Relaxed surfaces of PbSe3 (P-421m)

Miller indices refer to the conventional cell with roughly a = 7.0 Å, c = 4.0 Å. A slab's termination, or an adsorbate's site, needn't be the most stable one. Unless it was free, the lattice is the bulk crystal's, which may come from another functional.

A (101) slab (6 Pb and 18 Se atoms), relaxed in r2SCAN+rVV10 with the first 10 atoms held:
24
Lattice="7.1896 0 0 0 8.1884 0 0 0 25.1692" pbc="T T F"
Se 3.595 2.229 10.651
Se 2.183 4.098 11.131
Se 0 6.555 11.077
Pb 3.595 6.908 11.724
Se 5.007 1.619 12.482
Se 1.412 0.852 12.687
Pb 0 3.752 13.445
Se 5.778 6.561 14.038
Se 3.595 4.105 14.092
Se 0 0.242 14.518
Se 3.388 0.453 7.243
Se 2.128 2.357 7.772
Pb 3.524 5.173 8.688
Se 4.873 7.993 8.968
Se 1.291 7.123 9.148
Pb 0.211 1.566 9.892
Se 5.811 4.677 10.529
Se 2.216 5.982 14.64
Pb 3.805 0.905 15.278
Se 4.886 3.537 16.021
Se 1.278 2.666 16.201
Pb 7.118 5.487 16.481
Se 5.723 0.114 17.397
Se 6.983 2.019 17.927

A (201) slab (8 Pb and 24 Se atoms), relaxed in r2SCAN+rVV10 with the first 10 atoms held:
32
Lattice="7.1896 0 0 0 10.6362 0 0 0 24.89" pbc="T T F"
Se 2.183 8.244 10.427
Se 3.595 6.32 10.578
Se 0 2.803 12.231
Se 5.778 0.879 12.382
Se 5.007 6.335 12.508
Pb 3.595 3.347 12.729
Pb 0 8.665 12.729
Se 1.412 5.676 12.95
Se 2.183 0.496 13.077
Se 3.595 9.208 13.227
Se 0.708 9.15 6.933
Se 3.993 0.441 7.29
Pb 6.346 1.855 7.541
Se 1.848 5.498 7.635
Pb 3.356 8.226 7.686
Se 3.043 3.481 7.802
Se 0.238 10.182 8.971
Se 4.873 3.493 9.426
Se 5.783 8.757 9.899
Pb 3.738 0.359 10.132
Pb 0.176 5.476 10.086
Se 1.298 2.793 10.158
Se 6.127 3.506 14.914
Se 0.002 5.821 14.9
Se 4.992 9.357 15.179
Pb 0.683 0.779 15.426
Pb 3.905 6.764 15.529
Se 2.532 3.335 15.685
Se 1.365 8.568 15.811
Se 4.643 3.081 16.679
Se 5.866 6.481 17.618
Se 6.935 8.543 17.583

A (211) slab (10 Pb and 30 Se atoms), relaxed in r2SCAN+rVV10 with the first 16 atoms held:
40
Lattice="8.1884 0 0 -3.7516 9.9526 0 0 0 27.7863" pbc="T T F"
Se 2.908 7.162 11.796
Se 5.371 2.554 12.182
Pb 5.717 5.732 12.344
Se -2.214 9.022 12.625
Se 7.24 1.203 12.811
Se 0.428 4.187 12.772
Se 1.038 6.474 13.119
Pb 2.561 1.945 13.587
Se 1.032 9.541 14.282
Se 3.495 4.934 14.667
Pb 3.841 8.111 14.829
Se -0.338 1.449 15.111
Se 5.364 3.582 15.297
Se -1.448 6.567 15.258
Se -0.838 8.853 15.605
Pb 0.685 4.324 16.072
Se -2.625 7.938 7.239
Se -1.013 6.366 7.876
Pb 3.316 6.952 8.61
Se 4.81 4.696 9.274
Se 7.163 0.209 9.682
Pb -0.301 3.063 10.093
Se -0.42 6.739 10.132
Se 2.33 1.866 10.267
Se -2.845 8.838 10.263
Se 2.993 4.106 10.733
Pb 0.814 9.366 11.251
Se 2.875 1.896 16.915
Pb 5.955 0.509 17.405
Se 1.481 7.428 17.403
Se 5.906 3.785 17.616
Se -3.317 8.884 17.686
Se 3.344 6.002 17.84
Se 0.965 1.204 18.183
Pb -1.51 6.517 18.434
Se 0.82 4.236 19.241
Pb 3.749 3.188 19.551
Se 4.112 6.075 20.09
Se 6.514 1.221 20.245
Se -1.061 3.477 20.495

A (111) slab (16 Pb and 48 Se atoms), relaxed in r2SCAN+rVV10 with the first 26 atoms held:
64
Lattice="8.1884 0 0 -3.7516 15.9413 0 0 0 26.8356" pbc="T T F"
Se 7.24 3.993 11.156
Se 5.364 11.964 11.156
Pb 7.593 0.472 12.124
Se 4.783 2.001 12.05
Pb 2.561 4.457 12.124
Se 0.428 6.841 12.05
Pb 5.717 8.442 12.124
Se 2.908 9.972 12.05
Pb 0.685 12.427 12.124
Se -1.448 14.812 12.05
Se 2.914 0.935 13.093
Se 1.038 8.905 13.093
Se -0.338 3.511 13.418
Se -2.214 11.481 13.418
Se 3.495 6.96 14.084
Se 1.619 14.93 14.084
Se 5.364 5.479 14.26
Se 3.489 13.45 14.26
Se 0.428 0.356 15.154
Pb 5.717 1.957 15.228
Se 2.908 3.487 15.154
Pb 0.685 5.942 15.228
Se -1.448 8.327 15.154
Pb 3.841 9.928 15.228
Se 1.032 11.457 15.154
Pb -1.191 13.913 15.228
Se 3.456 0.512 7.618
Se 5.351 11.934 7.761
Se 7.179 4.023 7.858
Se 0.852 2.582 8.128
Se -1.015 10.469 8.059
Se 2.32 5.428 8.873
Se 4.738 8.449 8.948
Se 6.755 0.496 9.042
Pb -0.336 6.564 9.139
Pb 3.026 10.713 9.11
Se 0.455 13.289 9.089
Pb -2.316 14.581 9.084
Pb 4.596 3.046 9.168
Se 0.847 15.594 9.49
Se 2.952 7.37 10.104
Se -0.399 10.067 10.314
Se 1.42 2.133 10.396
Se 5.349 5.512 11.003
Se 3.46 13.404 10.961
Se 0.982 2.436 16.206
Se -0.877 10.444 16.2
Se 6.021 4.98 16.5
Se 4.139 12.926 16.508
Se 3.534 0.398 17.143
Se 1.647 8.235 17.175
Se 1.638 14.877 17.317
Se 3.59 6.908 17.631
Pb 3.536 4.097 17.965
Pb -1.237 7.465 17.95
Se 6.743 1.81 18.144
Se 4.829 9.78 18.241
Pb 1.923 11.745 18.157
Se -0.87 12.901 18.17
Pb -3.411 15.37 18.163
Se 0.781 5.08 18.41
Se -2.723 11.853 19.192
Se -0.862 3.692 19.407
Se 2.305 14.349 19.553
